Relaxed point defects in Cu4Al4Si7Se10S8 (P1)

Each is one defect in a periodic cell, named by the atoms that it adds and removes. Nearby atoms may have rearranged, and its site needn't be the most stable one. Unless it was free, the lattice is the bulk crystal's, which may come from another functional.

One interstitial Cu atom (Al8Cu9S16Se20Si14, charge -2, atomic moments summing to 0.4 μB), loosely relaxed in r2SCAN:
67
Lattice="7.5808 7.5804 -0.0076 -7.5822 7.5819 0.0017 1.8863 -1.8992 12.9852" pbc="T T T"
Se -0.044 11.314 0.033
Se -0.218 3.857 0.145
Cu 1.269 1.198 1.155
Si 0.001 13.189 1.333
Si -0.005 5.742 1.366
Si 0.12 9.482 1.403
Si -0.118 2.707 2.202
Se -5.683 5.69 2.633
Se -1.929 5.745 2.647
Se 1.909 5.744 2.61
Se 5.674 5.696 2.607
Se -1.878 9.495 2.551
Se 2.106 9.495 2.568
Se 5.282 9.505 2.588
Se -4.819 9.489 2.749
Al 1.628 3.674 3.841
Cu -5.691 7.681 4.033
Al 5.704 7.655 4.001
Al 1.853 11.359 4.05
Cu -1.772 3.783 4.08
Al -1.841 7.641 4.061
Cu 1.866 7.641 4.101
Cu -1.893 11.379 4.111
S 3.668 3.92 5.217
S 0 0.151 5.293
S -3.812 3.876 5.302
S -3.741 7.503 5.337
S 3.832 7.53 5.312
S -0.008 7.663 5.397
S 0.013 11.286 5.379
S 0.026 3.776 5.515
Si -3.778 5.682 6.434
Si 3.786 5.67 6.377
Si 0.011 1.913 6.512
Si 0.002 9.477 6.516
S -5.622 5.704 7.523
S 1.982 5.713 7.542
S 5.621 5.654 7.504
S 1.84 1.841 7.644
S -1.955 5.658 7.551
S 1.825 9.444 7.642
S -1.793 1.903 7.664
S -1.821 9.514 7.653
Cu 1.947 3.829 8.816
Cu -1.937 7.531 8.843
Cu 5.675 7.497 8.819
Cu 1.937 11.421 8.819
Al 1.91 -0.073 8.886
Al -1.843 3.83 8.879
Al 5.677 3.86 8.879
Al 1.905 7.519 8.885
Se -0.002 0.027 10.304
Se 0.057 3.779 10.325
Se -0.013 7.617 10.296
Se 3.8 7.668 10.328
Se 3.846 11.18 10.276
Se 0.017 11.36 10.291
Se 3.805 3.662 10.36
Se -3.808 7.629 10.359
Si -3.827 5.576 11.475
Si 3.845 5.675 11.504
Si -0.001 5.709 11.577
Si 7.568 5.694 11.56
Se -1.982 5.774 12.839
Si 1.956 5.701 12.917
Se 5.681 5.79 12.872
Si 1.917 13.123 12.867

One interstitial Al atom (Al9Cu8S16Se20Si14, charge +1), loosely relaxed in r2SCAN:
67
Lattice="7.5808 7.5804 -0.0076 -7.5822 7.5819 0.0017 1.8863 -1.8992 12.9852" pbc="T T T"
Se -0.062 3.784 0.042
Se -0.186 11.369 0.039
Al -3.815 10.573 0.498
Si -0.024 1.926 1.4
Si 0.013 5.647 1.404
Si 0.01 9.509 1.383
Si -0.03 13.233 1.399
Se 1.971 1.895 2.611
Se -5.67 5.679 2.603
Se -1.929 5.676 2.61
Se 1.935 5.7 2.636
Se 5.64 5.708 2.642
Se -1.963 9.496 2.62
Se 1.974 9.502 2.561
Se 5.598 9.493 2.583
Cu -1.841 3.784 4.106
Al 1.825 3.816 4.097
Cu -5.739 7.557 4.11
Al -1.832 7.559 4.074
Cu 1.851 7.632 4.092
Al 5.76 7.617 4.076
Cu -1.842 11.394 4.12
Al 1.816 11.371 4.064
S -3.828 3.864 5.282
S 3.757 3.87 5.299
S -3.762 7.51 5.285
S 3.821 7.533 5.288
S -0.005 0.084 5.427
S 0.01 3.73 5.427
S -0.012 7.671 5.406
S 0.013 11.317 5.427
Si -3.795 5.684 6.422
Si 3.788 5.707 6.423
Si -0.003 9.488 6.543
Si 0.006 1.907 6.553
S -1.968 5.669 7.535
S 1.962 5.719 7.539
S 5.611 5.679 7.536
S -5.609 5.71 7.552
S -1.823 1.939 7.673
S 1.834 1.886 7.677
S -1.831 9.519 7.667
S 1.826 9.462 7.668
Cu -1.927 7.53 8.83
Cu 5.655 7.535 8.841
Al 1.897 -0.05 8.89
Al -1.906 3.863 8.897
Cu 1.917 3.867 8.861
Al 5.669 3.866 8.893
Al 1.926 7.534 8.889
Cu 1.928 11.437 8.861
Se -0.013 0.05 10.319
Se 0.002 3.762 10.349
Se -0.013 7.619 10.305
Se 0.007 11.352 10.325
Se 3.792 3.698 10.38
Se -3.787 7.691 10.366
Se 3.795 7.71 10.373
Se 3.806 11.266 10.394
Si -3.784 5.693 11.512
Si -0.009 5.7 11.539
Si 3.86 5.707 11.517
Si 7.519 5.704 11.541
Si 1.931 5.66 12.947
Se -1.909 5.792 12.914
Se 5.68 5.805 12.918
Si 1.881 13.249 12.949

One interstitial Al atom (Al9Cu8S16Se20Si14, charge +3), loosely relaxed in r2SCAN:
67
Lattice="7.5808 7.5804 -0.0076 -7.5822 7.5819 0.0017 1.8863 -1.8992 12.9852" pbc="T T T"
Se -0.252 3.871 0.006
Se -0.257 11.401 0.019
Si -0.089 1.979 1.308
Si -0.034 9.54 1.326
Si -0.084 13.282 1.332
Si -0.052 5.711 1.351
Al -3.785 7.702 2.128
Se 2.012 2.08 2.402
Se -5.669 5.698 2.546
Se 1.922 9.553 2.52
Se 5.63 5.726 2.616
Se 1.853 5.763 2.598
Se 5.586 9.529 2.563
Se -1.988 5.831 2.725
Se -2.025 9.461 2.708
Cu -5.579 7.744 3.915
Al 5.787 7.642 4.047
Cu -1.875 3.765 4.12
Al 1.852 3.904 4.087
Cu 1.888 7.7 4.054
Al 1.817 11.372 4.081
Cu -1.874 11.479 4.143
Al -1.688 7.645 4.303
S 0.104 0.16 5.296
S -3.842 3.909 5.28
S 3.75 3.923 5.304
S -3.736 7.587 5.299
S 3.851 7.588 5.254
S 0.022 3.784 5.377
S 0.002 11.336 5.4
S 0.132 7.697 5.521
Si -3.831 5.717 6.443
Si 3.808 5.779 6.42
Si 0.057 1.95 6.506
Si 0.041 9.552 6.603
S -1.986 5.723 7.504
S 5.642 5.736 7.502
S -5.653 5.786 7.527
S 1.99 5.785 7.534
S 1.874 1.924 7.639
S -1.793 1.961 7.589
S 1.857 9.535 7.711
S -1.82 9.564 7.656
Al -1.903 3.881 8.83
Cu 1.976 3.907 8.807
Cu -1.941 7.575 8.819
Cu 5.66 7.592 8.809
Cu 1.9 11.536 8.847
Al 1.909 0.01 8.904
Al 5.661 3.925 8.873
Al 1.924 7.583 8.913
Se 0.042 3.783 10.237
Se -0.022 0.119 10.305
Se -0.051 7.667 10.327
Se 3.781 11.273 10.316
Se -0.008 11.406 10.305
Se 3.802 3.73 10.374
Se -3.761 7.727 10.405
Se 3.809 7.754 10.368
Si -3.877 5.69 11.431
Si 0.053 5.702 11.439
Si 3.863 5.743 11.49
Si 7.482 5.759 11.5
Se -1.915 5.323 12.761
Si 1.915 5.705 12.9
Si 9.416 5.706 12.892
Se 5.666 5.859 12.893

One interstitial Al atom (Al9Cu8S16Se20Si14, charge -1), loosely relaxed in r2SCAN:
67
Lattice="7.5808 7.5804 -0.0076 -7.5822 7.5819 0.0017 1.8863 -1.8992 12.9852" pbc="T T T"
Si 0.05 7.584 0.045
Si 0.002 0.013 0.052
Se -0.131 11.306 0.128
Se -0.056 3.701 0.16
Al -3.879 10.56 0.641
Si 0.02 5.615 1.416
Si -0.016 13.204 1.406
Si 0.048 9.476 1.634
Si -0.072 1.869 1.692
Se -1.922 5.683 2.648
Se -2.219 9.525 2.627
Se 2.297 9.5 2.575
Se 5.226 9.518 2.597
Se 2.256 1.898 2.653
Se -5.665 5.679 2.651
Se 1.928 5.714 2.69
Se 5.654 5.723 2.676
Al -1.91 7.62 4.045
Al 5.669 7.695 4.042
Al 1.9 11.311 4.045
Cu -1.853 3.744 4.107
Al 1.903 3.774 4.082
Cu -5.715 7.572 4.134
Cu 1.865 7.694 4.107
Cu -1.849 11.379 4.125
S -0.042 0.124 5.362
S 0.035 3.707 5.374
S -3.805 3.873 5.356
S 3.777 3.874 5.371
S -3.77 7.503 5.364
S 3.802 7.518 5.363
S -0.044 7.7 5.353
S 0.045 11.288 5.373
Si 0.006 1.91 6.532
Si -3.79 5.681 6.475
Si 3.79 5.7 6.473
Si -0.003 9.488 6.523
S -5.62 5.708 7.591
S -1.952 5.662 7.58
S 1.953 5.713 7.583
S 5.627 5.667 7.575
S -1.8 1.949 7.699
S 1.819 1.884 7.689
S -1.811 9.527 7.686
S 1.812 9.455 7.682
Al 1.889 -0.046 8.918
Cu 1.906 3.852 8.903
Al 5.682 3.86 8.94
Cu -1.912 7.538 8.857
Al 1.91 7.534 8.919
Cu 5.669 7.537 8.859
Cu 1.92 11.422 8.896
Al -1.891 3.862 8.95
Se -0.008 7.622 10.345
Se -0.009 0.039 10.352
Se 3.794 3.69 10.408
Se 0.006 3.763 10.411
Se -3.793 7.698 10.369
Se 3.795 7.703 10.376
Se 0.01 11.343 10.376
Se 3.807 11.273 10.42
Si -3.825 5.709 11.559
Si 0.02 5.712 11.609
Si 3.817 5.705 11.556
Si 7.557 5.699 11.604
Se -1.925 5.8 12.928
Se 5.666 5.801 12.922

One interstitial Al atom (Al9Cu8S16Se20Si14, charge +2, atomic moments summing to 0.6 μB), loosely relaxed in r2SCAN:
67
Lattice="7.5808 7.5804 -0.0076 -7.5822 7.5819 0.0017 1.8863 -1.8992 12.9852" pbc="T T T"
Si -0.115 2.005 1.312
Si 0.042 9.578 1.328
Si -0.091 13.274 1.34
Si -0.008 5.704 1.356
Al -3.811 7.718 2.156
Se 1.912 2.047 2.48
Se 2.006 9.551 2.524
Se 5.611 5.735 2.614
Se 1.907 5.765 2.592
Se -1.939 9.486 2.642
Se 5.55 9.537 2.562
Se 1.854 13.294 2.592
Se -1.926 5.789 2.691
Cu -5.635 7.716 4.009
Al 5.758 7.653 4.047
Cu -1.87 3.776 4.117
Al 1.836 3.907 4.079
Cu 1.875 7.694 4.058
Al 1.832 11.366 4.076
Cu -1.873 11.457 4.116
Al -1.744 7.649 4.23
S 0.04 0.15 5.344
S -3.834 3.923 5.291
S 3.748 3.914 5.291
S 3.834 7.582 5.272
S 0.013 3.786 5.393
S -3.743 7.588 5.354
S 0.004 11.331 5.388
S 0.083 7.696 5.475
Si 3.805 5.761 6.411
Si 0.026 1.951 6.513
Si -3.817 5.73 6.456
Si 0.03 9.54 6.571
S -1.973 5.715 7.527
S 5.64 5.721 7.5
S -5.65 5.77 7.533
S 1.983 5.772 7.523
S 1.857 1.919 7.631
S -1.812 1.973 7.615
S 1.853 9.523 7.68
S -1.816 9.561 7.653
Cu 1.971 3.898 8.798
Cu -1.931 7.576 8.825
Cu 5.664 7.582 8.8
Cu 1.905 11.509 8.84
Al 1.908 0.004 8.888
Al -1.905 3.887 8.856
Al 5.67 3.917 8.871
Al 1.924 7.578 8.887
Se 0.052 3.797 10.248
Se -0.017 0.11 10.293
Se -0.03 7.667 10.314
Se 3.808 7.746 10.344
Se 3.773 11.281 10.328
Se 0 11.395 10.306
Se 3.801 3.726 10.359
Se -3.771 7.729 10.387
Si -3.866 5.703 11.447
Si 0.069 5.716 11.459
Si 3.872 5.739 11.48
Si 7.486 5.754 11.496
Se -1.903 5.406 12.744
Si 1.951 5.715 12.917
Si 9.411 5.713 12.906
Se 5.671 5.852 12.893
Se 1.646 1.979 12.973
Se 1.699 9.523 12.969

One interstitial Al atom (Al9Cu8S16Se20Si14, charge -2, atomic moments summing to 0.4 μB), loosely relaxed in r2SCAN:
67
Lattice="7.5808 7.5804 -0.0076 -7.5822 7.5819 0.0017 1.8863 -1.8992 12.9852" pbc="T T T"
Si -0.014 0.037 0.038
Si 0.079 7.605 0.026
Se -0.117 11.321 0.122
Se -0.051 3.709 0.157
Al -3.871 10.432 0.564
Si 0.03 5.634 1.399
Si -0.014 13.226 1.394
Si 0.059 9.486 1.616
Si -0.069 1.877 1.688
Se 2.27 1.898 2.649
Se -1.909 5.687 2.646
Se -2.212 9.523 2.614
Se 2.299 9.504 2.579
Se 5.217 9.524 2.595
Se -5.67 5.686 2.661
Se 1.929 5.72 2.695
Se 5.66 5.723 2.68
Al -1.909 7.624 4.035
Al 5.668 7.701 4.031
Al 1.894 11.315 4.045
Cu -1.851 3.745 4.105
Al 1.904 3.772 4.072
Cu -5.715 7.586 4.136
Cu 1.864 7.697 4.112
Cu -1.858 11.373 4.124
S -0.05 0.132 5.36
S 0.038 3.705 5.374
S -3.807 3.882 5.355
S 3.774 3.879 5.372
S -3.764 7.508 5.363
S 3.809 7.522 5.363
S -0.05 7.703 5.353
S 0.039 11.283 5.376
Si 0.002 1.912 6.542
Si -3.788 5.688 6.482
Si 3.791 5.706 6.479
Si -0.005 9.486 6.534
S -5.624 5.721 7.582
S -1.955 5.664 7.593
S 1.951 5.724 7.577
S 5.625 5.668 7.582
S 1.819 1.87 7.68
S -1.795 1.962 7.72
S 1.817 9.442 7.669
S -1.807 9.529 7.704
Al 1.878 -0.049 8.942
Cu 1.903 3.852 8.873
Cu -1.909 7.536 8.882
Al 1.908 7.532 8.943
Cu 5.672 7.539 8.872
Cu 1.919 11.423 8.863
Al -1.89 3.876 8.992
Al 5.685 3.866 8.966
Se -0.013 0.034 10.367
Se 3.776 3.688 10.391
Se 0.029 3.784 10.408
Se 0.001 7.616 10.359
Se -3.807 7.688 10.374
Se 3.794 7.686 10.385
Se 0.028 11.35 10.364
Se 3.779 11.278 10.41
Si -3.89 5.706 11.586
Si 3.805 5.689 11.582
Si 7.569 5.692 11.635
Si 0.065 5.718 11.66
Se 5.663 5.741 12.897
Se -1.951 5.77 12.872

One interstitial Si atom (Al8Cu8S16Se20Si15, charge +2), relaxed in r2SCAN:
67
Lattice="7.5808 7.5804 -0.0076 -7.5822 7.5819 0.0017 1.8863 -1.8992 12.9852" pbc="T T T"
Se -0.101 3.764 0.022
Si 0.012 7.575 0.012
Si 0.01 15.078 0.011
Se -0.125 11.333 0.075
Si 0.004 13.166 1.448
Si 0.01 1.822 1.469
Si 0.015 5.694 1.46
Si 0.01 9.503 1.456
Se 1.997 1.894 2.586
Se -1.934 5.637 2.618
Se 1.949 5.662 2.633
Se -1.972 9.445 2.621
Se 2.001 9.474 2.599
Se 5.597 9.466 2.574
Se 5.65 5.645 2.652
Se -5.65 5.67 2.663
Cu -1.855 3.749 4.121
Al 1.818 3.763 4.101
Cu -5.74 7.595 4.115
Al -1.808 7.557 4.083
Cu 1.862 7.601 4.108
Al 5.752 7.559 4.07
Cu -1.838 11.322 4.131
Al 1.834 11.344 4.095
S -3.818 3.837 5.33
S 3.754 3.817 5.311
S -3.751 7.49 5.298
S 3.827 7.48 5.312
S -0.019 0.065 5.43
S -0.006 3.72 5.437
S 0.008 7.599 5.434
S 0.019 11.271 5.448
Si 3.788 5.645 6.43
Si -3.792 5.675 6.438
Si -0.035 1.889 6.54
Si 0.026 9.434 6.536
S 5.598 5.625 7.585
S -5.61 5.685 7.589
S -1.978 5.659 7.584
S 1.969 5.669 7.572
S -1.826 9.47 7.648
S -1.84 1.913 7.704
S 1.799 1.856 7.673
S 1.842 9.417 7.688
Al 1.781 -0.06 8.871
Al -1.919 3.841 8.927
Cu 1.777 3.816 8.852
Al 5.732 3.785 8.872
Cu -1.862 7.528 8.854
Al 1.919 7.488 8.909
Cu 5.669 7.507 8.852
Cu 1.892 11.39 8.869
Se 0.008 7.617 10.344
Se -3.802 7.652 10.336
Se -0.037 3.742 10.416
Se 3.72 3.653 10.351
Se 3.813 7.638 10.391
Se 7.537 7.589 10.385
Se -0.005 11.276 10.371
Se 3.775 11.269 10.408
Si -3.732 5.62 11.627
Si 7.532 5.632 11.583
Si -0.046 5.705 11.589
Si 3.838 5.706 11.613
Si 4.19 1.841 12.114
Se 5.677 5.659 12.963
Se -1.902 5.89 12.963

One interstitial Si atom (Al8Cu8S16Se20Si15, charge +4), relaxed in r2SCAN:
67
Lattice="7.5808 7.5804 -0.0076 -7.5822 7.5819 0.0017 1.8863 -1.8992 12.9852" pbc="T T T"
Se -0.182 11.397 0.047
Se 0.38 3.737 0.26
Si -0.019 9.537 1.411
Si -0.035 5.872 1.525
Si -0.057 13.126 1.511
Si 0.107 1.826 1.648
Se 1.974 9.468 2.544
Se -1.99 5.673 2.6
Se 1.921 5.705 2.633
Se 5.573 5.68 2.628
Se -2 9.47 2.573
Se 5.627 9.452 2.585
Se 1.901 13.247 2.629
Se 2.08 1.836 2.744
Cu -1.829 3.765 4.086
Al 1.821 3.798 4.13
Al -1.845 7.597 4.078
Cu 1.835 7.631 4.111
Al 5.733 7.567 4.114
Cu -1.859 11.345 4.087
Al 1.819 11.314 4.065
Cu -5.765 7.515 4.171
S 3.777 11.359 5.249
S 3.768 3.881 5.3
S -3.766 7.452 5.319
S 3.797 7.523 5.315
S -0.016 3.744 5.435
S -0.034 7.616 5.427
S -0.004 11.28 5.401
S -0.038 0.044 5.468
Si -3.783 5.601 6.38
Si 3.775 5.693 6.445
Si -0.021 1.9 6.519
Si -0.011 9.459 6.522
S 5.63 5.64 7.547
S 1.941 13.139 7.455
S 1.82 1.892 7.639
S -2.022 5.612 7.61
S 1.952 5.689 7.556
S -1.871 9.52 7.616
S -1.833 1.934 7.669
S 1.811 9.425 7.653
Al 1.898 -0.131 8.596
Cu -1.692 7.526 8.667
Cu 5.395 7.55 8.687
Al 5.64 3.819 8.901
Cu 1.927 3.852 8.877
Al 1.881 7.512 8.898
Cu 1.929 11.364 8.863
Al -1.896 3.802 8.958
Se 7.576 7.569 10.231
Se -3.859 7.59 10.271
Se -0.043 7.634 10.346
Se 0.002 11.261 10.321
Se 0.026 3.734 10.384
Se 3.783 3.662 10.415
Se 3.768 7.693 10.396
Se 3.781 11.14 10.401
Si 3.832 5.679 11.528
Si -3.714 5.486 11.584
Si 7.457 5.528 11.591
Si -0.057 5.69 11.56
Si 1.831 0.236 11.656
Si 1.898 5.727 12.934
Se -1.924 5.824 12.923
Se 5.669 5.843 12.934
Si 1.897 -1.881 12.966

One interstitial Si atom (Al8Cu8S16Se20Si15, charge -2), loosely relaxed in r2SCAN:
67
Lattice="7.5808 7.5804 -0.0076 -7.5822 7.5819 0.0017 1.8863 -1.8992 12.9852" pbc="T T T"
Se -0.559 3.921 0.016
Se -0.194 11.335 0.03
Si 0.045 7.53 0.058
Si -0.285 1.985 1.218
Si -0.012 9.503 1.429
Si -0.03 13.198 1.385
Si -0.033 5.61 1.521
Se 1.732 1.915 2.128
Se 2.018 9.436 2.499
Se 5.639 5.648 2.634
Se 5.465 9.486 2.592
Se 1.91 13.244 2.589
Se 1.91 5.442 2.71
Se -1.904 9.456 2.704
Se -1.884 5.779 2.855
Cu -6.34 7.671 3.705
Cu 1.98 7.497 3.97
Al 5.736 7.59 4.019
Al 1.878 11.296 4.003
Cu -1.828 3.75 4.134
Al 2.019 3.299 4.169
Cu -1.72 11.37 4.161
Al -1.656 7.673 4.351
S -4.604 8.755 4.594
S 3.848 7.57 5.288
S 3.745 11.275 5.262
S 0.085 3.595 5.375
S 3.907 3.971 5.363
S 0.15 11.301 5.441
S 7.44 7.576 5.461
S 0.292 7.702 5.489
Si -3.384 7.724 5.999
Si -3.879 5.532 6.45
Si 3.861 5.769 6.448
Si -0.074 1.853 6.575
Si 0.241 9.504 6.611
S -1.989 5.491 7.566
S 2.045 5.712 7.578
S 5.672 5.723 7.596
S -1.894 1.897 7.719
S 1.701 1.859 7.747
S 1.909 13.071 7.666
S 2.033 9.427 7.79
S -1.534 9.576 7.785
Cu -2.835 7.61 8.224
Al 2.133 -0.145 8.773
Cu 1.942 3.855 8.868
Al 5.736 3.905 8.918
Cu 5.712 7.547 8.937
Al -1.903 3.8 8.981
Al 1.946 7.48 8.983
Cu 1.959 11.309 9.064
Se 0.129 -0.051 10.264
Se 0.043 3.736 10.349
Se -0.029 7.518 10.274
Se 3.829 3.669 10.377
Se 3.838 7.648 10.449
Se -3.713 7.704 10.446
Se -0.021 11.248 10.422
Se 3.857 11.243 10.543
Si 7.578 5.641 11.513
Si 3.846 5.641 11.582
Si -3.703 5.709 11.61
Si 0.024 5.671 11.576
Se 5.722 5.755 12.893
Si 1.866 13.233 12.937
Se -1.824 5.788 12.95

One interstitial Si atom (Al8Cu8S16Se20Si15, charge -4), loosely relaxed in r2SCAN:
67
Lattice="7.5808 7.5804 -0.0076 -7.5822 7.5819 0.0017 1.8863 -1.8992 12.9852" pbc="T T T"
Si -0.079 0.101 0.056
Se -4.434 7.454 0.143
Se -0.032 11.435 0.098
Si -4.651 9.834 0.697
Si 0.541 2.258 0.943
Si -0.109 5.718 1.24
Si 0.162 9.513 1.402
Si -0.066 13.303 1.451
Se 1.694 5.398 2.582
Se -2.003 5.733 2.608
Se 2.137 9.414 2.588
Se -1.801 9.501 2.608
Se 5.372 9.464 2.649
Se 5.615 5.667 2.704
Se 1.851 13.234 2.724
Se -4.797 9.453 3.086
Al 0.764 3.132 3.205
Cu -1.788 3.755 4.047
Cu 1.848 7.426 4.006
Al 5.627 7.677 4.033
Cu -5.798 7.581 4.144
Al -1.84 7.608 4.061
Al 1.886 11.277 4.07
Cu -1.845 11.375 4.22
S -3.769 3.859 5.31
S 3.773 7.453 5.325
S 0.084 3.666 5.355
S 3.813 3.86 5.4
S -3.733 7.47 5.378
S 0.003 7.628 5.391
S 7.488 7.666 5.404
S 0.078 11.261 5.416
Si 3.864 5.607 6.433
Si -0.042 1.9 6.529
Si -3.756 5.657 6.462
Si 0.046 9.446 6.522
S -1.932 5.638 7.569
S -5.603 5.705 7.552
S 2.018 5.706 7.571
S 5.678 5.725 7.618
S 1.892 9.432 7.599
S 1.772 1.875 7.69
S -1.817 1.974 7.748
S -1.766 9.522 7.667
Cu -1.839 7.533 8.823
Cu 1.877 11.391 8.805
Al 1.902 -0.051 8.9
Cu 1.855 3.868 8.886
Al 5.703 3.88 8.896
Al 1.945 7.517 8.892
Cu 5.683 7.581 8.902
Al -1.881 3.898 9.008
Se 3.802 3.649 10.337
Se -3.762 7.617 10.304
Se 0.066 7.789 10.253
Se 3.732 11.212 10.337
Se 0.023 0.034 10.356
Se -0.015 4.021 10.405
Se 3.805 7.658 10.396
Se 0.015 11.381 10.353
Si -4.061 5.622 11.508
Si 3.826 5.634 11.533
Si 7.516 5.711 11.643
Si -0.091 6.005 11.775
Se 1.377 2.096 12.765
Se 5.638 5.733 12.901
Si 1.964 5.759 12.889

One interstitial Si atom (Al8Cu8S16Se20Si15, charge +1, atomic moments summing to 0.4 μB), relaxed in r2SCAN:
67
Lattice="7.5808 7.5804 -0.0076 -7.5822 7.5819 0.0017 1.8863 -1.8992 12.9852" pbc="T T T"
Se -0.086 3.738 0.073
Se -0.162 11.344 0.053
Si -0.072 1.832 1.427
Si 0.007 5.669 1.427
Si -0.008 9.499 1.418
Si -0.029 13.183 1.421
Se 1.929 1.893 2.616
Se -5.661 5.665 2.618
Se -1.93 5.657 2.624
Se 1.939 5.686 2.626
Se -1.99 9.459 2.6
Se 1.977 9.484 2.58
Se 5.552 9.472 2.617
Se 5.638 5.665 2.659
Cu -1.857 3.769 4.126
Al 1.815 3.817 4.107
Cu -5.728 7.535 4.127
Al -1.813 7.576 4.069
Cu 1.849 7.617 4.1
Al 5.745 7.578 4.084
Cu -1.85 11.331 4.12
Al 1.817 11.354 4.075
S 3.748 3.844 5.307
S -3.834 3.856 5.309
S -3.748 7.507 5.294
S 3.816 7.503 5.305
S -0.006 0.086 5.424
S -0.003 3.733 5.436
S -0.007 7.639 5.426
S 0.009 11.295 5.431
Si -3.793 5.685 6.431
Si 3.783 5.677 6.434
Si 0.005 9.468 6.543
Si -0.004 1.905 6.553
S 5.612 5.655 7.54
S -5.608 5.706 7.568
S -1.968 5.655 7.553
S 1.959 5.699 7.552
S -1.824 1.925 7.686
S 1.822 1.878 7.685
S 1.829 9.446 7.674
S -1.831 9.504 7.66
Cu -1.868 7.527 8.818
Cu 5.658 7.515 8.843
Al 1.844 -0.051 8.892
Al -1.909 3.847 8.915
Al 5.675 3.843 8.895
Cu 1.912 3.853 8.873
Al 1.926 7.517 8.896
Cu 1.929 11.42 8.86
Se -3.769 7.633 10.329
Se 0.003 7.629 10.325
Se 0.007 11.327 10.325
Se -0.031 0.031 10.354
Se 3.791 3.679 10.384
Se 0.001 3.761 10.371
Se 3.8 7.679 10.378
Se 3.799 11.232 10.397
Si 3.842 5.685 11.534
Si -3.807 5.644 11.551
Si -0.022 5.709 11.553
Si 7.505 5.66 11.559
Se 5.666 5.77 12.924
Se -1.942 5.872 12.917
Si 4.381 0.81 12.953
Si 1.913 5.666 12.958
Si 1.857 13.189 12.964

One interstitial Si atom (Al8Cu8S16Se20Si15, charge +3, atomic moments summing to 0.6 μB), loosely relaxed in r2SCAN:
67
Lattice="7.5808 7.5804 -0.0076 -7.5822 7.5819 0.0017 1.8863 -1.8992 12.9852" pbc="T T T"
Se -0.179 11.378 0.045
Se 0.37 3.745 0.273
Si -0.021 9.539 1.417
Si -0.038 13.177 1.446
Si -0.015 5.847 1.526
Si 0.103 1.812 1.654
Se 1.976 9.474 2.549
Se -5.674 5.683 2.633
Se -1.973 5.66 2.611
Se 5.606 5.675 2.63
Se -2.003 9.464 2.585
Se 5.622 9.469 2.603
Se 1.927 5.713 2.663
Se 2.082 1.854 2.753
Al 1.813 11.336 4.047
Cu -1.836 3.768 4.108
Al 1.821 3.799 4.139
Al -1.841 7.591 4.075
Cu 1.833 7.645 4.118
Al 5.733 7.562 4.094
Cu -1.863 11.343 4.092
Cu -5.757 7.528 4.175
S 3.764 3.87 5.312
S -3.76 7.454 5.322
S 3.801 7.522 5.312
S 3.762 11.364 5.255
S -0.014 3.747 5.448
S -0.033 7.619 5.431
S -0.002 11.282 5.398
S -0.039 0.048 5.459
Si -3.787 5.602 6.381
Si 3.778 5.69 6.436
Si -0.024 1.899 6.516
Si -0.012 9.465 6.516
S 5.627 5.639 7.542
S 1.938 13.151 7.458
S 1.817 1.891 7.638
S -2.016 5.608 7.593
S 1.958 5.691 7.556
S -1.868 9.515 7.616
S -1.834 1.926 7.67
S 1.806 9.424 7.658
Al 1.888 -0.126 8.612
Cu -1.699 7.519 8.674
Cu 5.402 7.54 8.701
Al -1.898 3.802 8.947
Cu 1.918 3.849 8.873
Al 5.636 3.819 8.895
Al 1.885 7.51 8.898
Cu 1.924 11.372 8.861
Se 7.565 7.544 10.223
Se -3.839 7.593 10.245
Se -0.036 7.619 10.345
Se -0.011 11.26 10.311
Se 0.02 3.728 10.379
Se 3.775 3.655 10.403
Se 3.769 7.688 10.399
Se 3.781 11.151 10.391
Si 3.816 5.669 11.524
Si 1.842 0.241 11.648
Si -3.712 5.504 11.578
Si 7.449 5.521 11.603
Si -0.05 5.678 11.567
Si 1.898 5.722 12.949
Se -1.915 5.824 12.92
Se 5.639 5.812 12.933
Si 1.896 -1.873 12.969

One interstitial Si atom (Al8Cu8S16Se20Si15, charge -1, atomic moments summing to 0.6 μB), loosely relaxed in r2SCAN:
67
Lattice="7.5808 7.5804 -0.0076 -7.5822 7.5819 0.0017 1.8863 -1.8992 12.9852" pbc="T T T"
Se -0.48 3.895 0.011
Si 0.001 7.53 0.039
Se -0.187 11.346 0.031
Si -0.251 1.981 1.25
Si -0.002 9.505 1.41
Si -0.014 13.211 1.377
Si -0.018 5.605 1.5
Se 1.765 1.898 2.189
Se 2.028 9.471 2.489
Se -5.642 5.665 2.572
Se 5.653 5.667 2.621
Se 5.482 9.501 2.604
Se 1.92 5.469 2.704
Se -1.901 9.462 2.678
Se -1.878 5.748 2.82
Cu -6.229 7.631 3.756
Cu 2.023 7.531 3.942
Al 5.736 7.6 4.026
Al 1.884 11.325 4.001
Cu -1.717 11.381 4.128
Al 2.019 3.358 4.159
Cu -1.801 3.754 4.164
Al -1.579 7.653 4.254
S -4.586 8.788 4.714
S 3.913 4.011 5.326
S 3.857 7.608 5.302
S 3.749 11.363 5.277
S 0.109 3.582 5.411
S 0.142 11.321 5.425
S 7.458 7.555 5.452
S 0.323 7.702 5.454
Si -3.262 7.694 5.939
Si 3.853 5.79 6.436
Si -3.878 5.568 6.523
Si -0.034 1.815 6.579
Si 0.223 9.508 6.556
S -1.961 5.445 7.56
S 2.035 5.7 7.563
S 5.661 5.716 7.594
S -1.861 1.879 7.719
S -1.635 9.605 7.654
S 1.892 13.123 7.687
S 1.733 1.789 7.797
S 1.971 9.445 7.788
Cu -2.329 7.557 8.324
Al 1.873 -0.17 8.949
Cu 1.938 3.839 8.859
Al 5.687 3.9 8.918
Cu 5.636 7.532 8.929
Al -1.898 3.755 9.008
Al 1.917 7.475 8.952
Cu 1.933 11.333 9.059
Se -0.087 7.522 10.216
Se -3.766 7.666 10.317
Se 3.805 3.65 10.384
Se 0.045 3.731 10.364
Se 7.549 7.539 10.389
Se -0.053 11.243 10.407
Se 3.78 7.643 10.454
Se 3.833 11.224 10.529
Si 3.8 5.629 11.58
Si 7.519 5.595 11.584
Si -3.727 5.711 11.562
Si -0.032 5.684 11.561
Se 5.655 5.694 12.928
Se -1.876 5.845 12.933
Si 1.869 13.241 12.935
